Relaxed structures: P-3m1 La2O3(01-11) on R-3m NaErS2(10-11)

2 cells of La2O3(01-11) on 2 of NaErS2(10-11), with [11-2-3] along [01-1-1]; the film is strained by −0.3% and −4.6% in the plane and +2.8% along its normal. The learned potential PET-MAD placed the film on the substrate, for up to three pairs of terminations. DFT then relaxed up to 6 Å on each side of the interface, with the rest of the substrate held and the rest of the film rigid, and the same atoms of each slab alone.

The interface (12 Er, 28 La, 12 Na, 42 O and 24 S atoms), relaxed in r2SCAN+rVV10:
118
Lattice="-1.957 6.6425 0 -7.828 0 0 0 0 56" pbc="T T F"
Na -5.905 3.411 7.583
S -3.942 5.139 8.106
S -7.799 5.217 8.06
Er -1.979 6.533 9.102
Er -5.848 6.623 9.146
S -5.895 1.771 9.823
S -1.931 1.732 9.875
Na -7.857 3.697 10.624
Na -3.885 3.684 10.639
S -5.882 5.629 11.59
S -1.946 5.621 11.586
Er -5.874 0.737 12.4
Er -1.952 0.727 12.395
S -7.828 2.394 13.293
S -3.914 2.394 13.293
Na -5.871 4.336 14.104
Na -1.957 4.336 14.104
S -7.828 6.278 14.915
S -3.914 6.278 14.915
Er -7.828 1.303 15.774
Er -3.914 1.303 15.774
S -5.871 2.971 16.633
S -1.957 2.971 16.633
Na -7.828 4.913 17.444
Na -3.914 4.913 17.444
S -7.828 0.212 18.256
S -3.914 0.212 18.256
Er -5.871 1.88 19.114
Er -1.957 1.88 19.114
S -7.828 3.547 19.973
S -3.914 3.547 19.973
Na -5.871 5.489 20.784
Na -1.957 5.489 20.784
S -5.871 0.789 21.596
S -1.957 0.789 21.596
Er -3.917 2.484 22.435
Er -7.825 2.457 22.485
S -5.872 4.093 23.378
S -1.956 4.077 23.355
Na -7.891 6.017 24.081
Na -3.85 6.015 24.089
S -3.909 1.375 24.888
S -7.833 1.33 24.978
Er -5.887 2.884 25.909
Er -1.941 2.917 25.911
S -7.848 4.701 26.648
S -3.892 4.694 26.651
Na -5.865 6.402 26.827
O -5.836 2.019 27.984
O -1.988 2.037 27.982
La -7.822 3.142 29.061
La -3.916 3.121 29.06
La -7.871 6.562 29.44
La -3.864 6.558 29.437
O -5.886 4.82 29.581
O -1.939 4.838 29.64
O -7.829 1.044 30.105
O -3.906 0.993 30.074
O -7.82 3.48 31.41
O -3.917 3.471 31.402
La -5.867 4.636 32.033
La -1.955 4.624 32.054
O -7.835 6.428 32.059
O -3.901 6.419 32.05
La -7.822 1.465 32.536
La -3.914 1.454 32.509
O -5.863 2.545 33.316
O -1.959 2.533 33.32
O -5.868 5.294 34.387
O -1.954 5.294 34.387
La -7.825 6.387 35.117
La -3.911 6.387 35.117
O -7.825 1.484 35.356
O -3.911 1.484 35.356
La -5.868 3.222 35.592
La -1.954 3.222 35.592
O -7.825 4.315 36.324
O -3.911 4.315 36.324
O -5.868 0.234 37.435
O -1.954 0.234 37.435
La -7.825 1.327 38.166
La -3.911 1.327 38.166
O -5.868 3.066 38.404
O -1.954 3.066 38.404
La -7.825 4.804 38.641
La -3.911 4.804 38.641
O -5.868 5.897 39.372
O -1.954 5.897 39.372
O -7.825 1.816 40.483
O -3.911 1.816 40.483
La -5.868 2.909 41.215
La -1.954 2.909 41.215
O -7.825 4.648 41.453
O -3.911 4.648 41.453
La -5.868 6.386 41.689
La -1.954 6.386 41.689
O -5.868 0.837 42.421
O -1.954 0.837 42.421
O -5.867 3.466 43.503
O -1.953 3.466 43.503
La -7.825 4.577 44.206
La -3.911 4.577 44.206
O -5.868 6.301 44.574
O -1.954 6.301 44.574
La -5.87 1.419 44.757
La -1.956 1.419 44.757
O -7.825 2.554 45.431
O -3.911 2.554 45.431
O -7.824 5.066 46.488
O -3.91 5.066 46.488
La -5.869 6.154 47.182
La -1.955 6.154 47.182
O -5.869 1.222 47.341
O -1.955 1.222 47.341
La -7.828 3.061 47.735
La -3.914 3.061 47.735
O -5.868 4.212 48.365
O -1.954 4.212 48.365

The slab of R-3m NaErS2(10-11) alone (12 Er, 12 Na and 24 S atoms), relaxed in r2SCAN+rVV10:
48
Lattice="-1.957 6.6425 0 -7.828 0 0 0 0 33.6" pbc="T T F"
Na -5.905 3.411 6.933
S -7.799 5.217 7.41
S -3.942 5.139 7.457
Er -1.979 6.533 8.453
Er -5.848 6.623 8.496
S -1.931 1.732 9.226
S -5.895 1.771 9.173
Na -7.857 3.697 9.975
Na -3.885 3.684 9.99
S -5.882 5.629 10.941
S -1.946 5.621 10.937
Er -1.952 0.727 11.746
Er -5.874 0.737 11.75
S -7.828 2.394 12.643
S -3.914 2.394 12.643
Na -5.871 4.336 13.455
Na -1.957 4.336 13.455
S -7.828 6.278 14.266
S -3.914 6.278 14.266
Er -7.828 1.303 15.125
Er -3.914 1.303 15.125
S -5.871 2.971 15.983
S -1.957 2.971 15.983
Na -7.828 4.913 16.795
Na -3.914 4.913 16.795
S -7.828 0.212 17.606
S -3.914 0.212 17.606
Er -5.871 1.88 18.465
Er -1.957 1.88 18.465
S -7.828 3.547 19.324
S -3.914 3.547 19.324
Na -5.871 5.489 20.135
Na -1.957 5.489 20.135
S -5.871 0.789 20.946
S -1.957 0.789 20.946
Er -7.831 2.442 21.809
Er -3.911 2.433 21.804
S -5.86 4.16 22.602
S -1.968 4.169 22.609
Na -7.863 6.129 23.589
Na -3.878 6.114 23.605
S -7.851 1.453 24.311
S -3.893 1.409 24.363
Er -5.892 3.187 25.011
Er -1.935 3.265 25.048
S -7.8 4.636 26.046
S -3.941 4.565 26.086
Na -5.842 6.369 26.63

The strained slab of P-3m1 La2O3(01-11) alone (28 La and 42 O atoms), relaxed in r2SCAN+rVV10:
70
Lattice="-1.957 6.6425 0 -7.828 0 0 0 0 33.6" pbc="T T F"
O -5.867 1.841 6.804
O -1.953 1.839 6.803
La -7.824 2.973 7.447
La -3.909 2.972 7.447
O -5.869 4.822 7.826
O -1.952 4.821 7.825
La -7.823 6.526 7.994
La -3.909 6.526 7.994
O -7.824 0.973 8.691
O -3.909 0.974 8.691
O -7.824 3.518 9.748
O -3.909 3.519 9.748
La -5.866 4.638 10.438
La -1.952 4.638 10.438
O -7.822 6.406 10.618
O -3.909 6.406 10.619
La -7.823 1.486 10.982
La -3.909 1.486 10.982
O -5.866 2.59 11.706
O -1.952 2.59 11.706
O -5.865 5.248 12.785
O -1.951 5.248 12.785
La -7.822 6.341 13.516
La -3.908 6.341 13.516
O -7.822 1.438 13.754
O -3.908 1.438 13.754
La -5.865 3.176 13.991
La -1.951 3.176 13.991
O -7.822 4.269 14.723
O -3.908 4.269 14.723
O -5.865 0.188 15.834
O -1.951 0.188 15.834
La -7.822 1.281 16.565
La -3.908 1.281 16.565
O -5.865 3.02 16.803
O -1.951 3.02 16.803
La -7.822 4.758 17.04
La -3.908 4.758 17.04
O -5.865 5.851 17.771
O -1.951 5.851 17.771
O -7.822 1.77 18.882
O -3.908 1.77 18.882
La -5.865 2.863 19.613
La -1.951 2.863 19.613
O -7.822 4.602 19.851
O -3.908 4.602 19.851
La -5.865 6.34 20.088
La -1.951 6.34 20.088
O -5.865 0.791 20.82
O -1.951 0.791 20.82
O -5.863 3.42 21.902
O -1.949 3.42 21.902
La -7.822 4.531 22.605
La -3.908 4.531 22.605
O -5.865 6.255 22.973
O -1.951 6.255 22.973
La -5.866 1.373 23.156
La -1.952 1.373 23.156
O -7.822 2.508 23.83
O -3.908 2.508 23.83
O -7.82 5.02 24.887
O -3.906 5.02 24.887
La -5.865 6.108 25.581
La -1.951 6.108 25.581
O -5.866 1.176 25.74
O -1.952 1.176 25.74
La -7.824 3.015 26.134
La -3.91 3.015 26.134
O -5.865 4.166 26.764
O -1.95 4.166 26.764
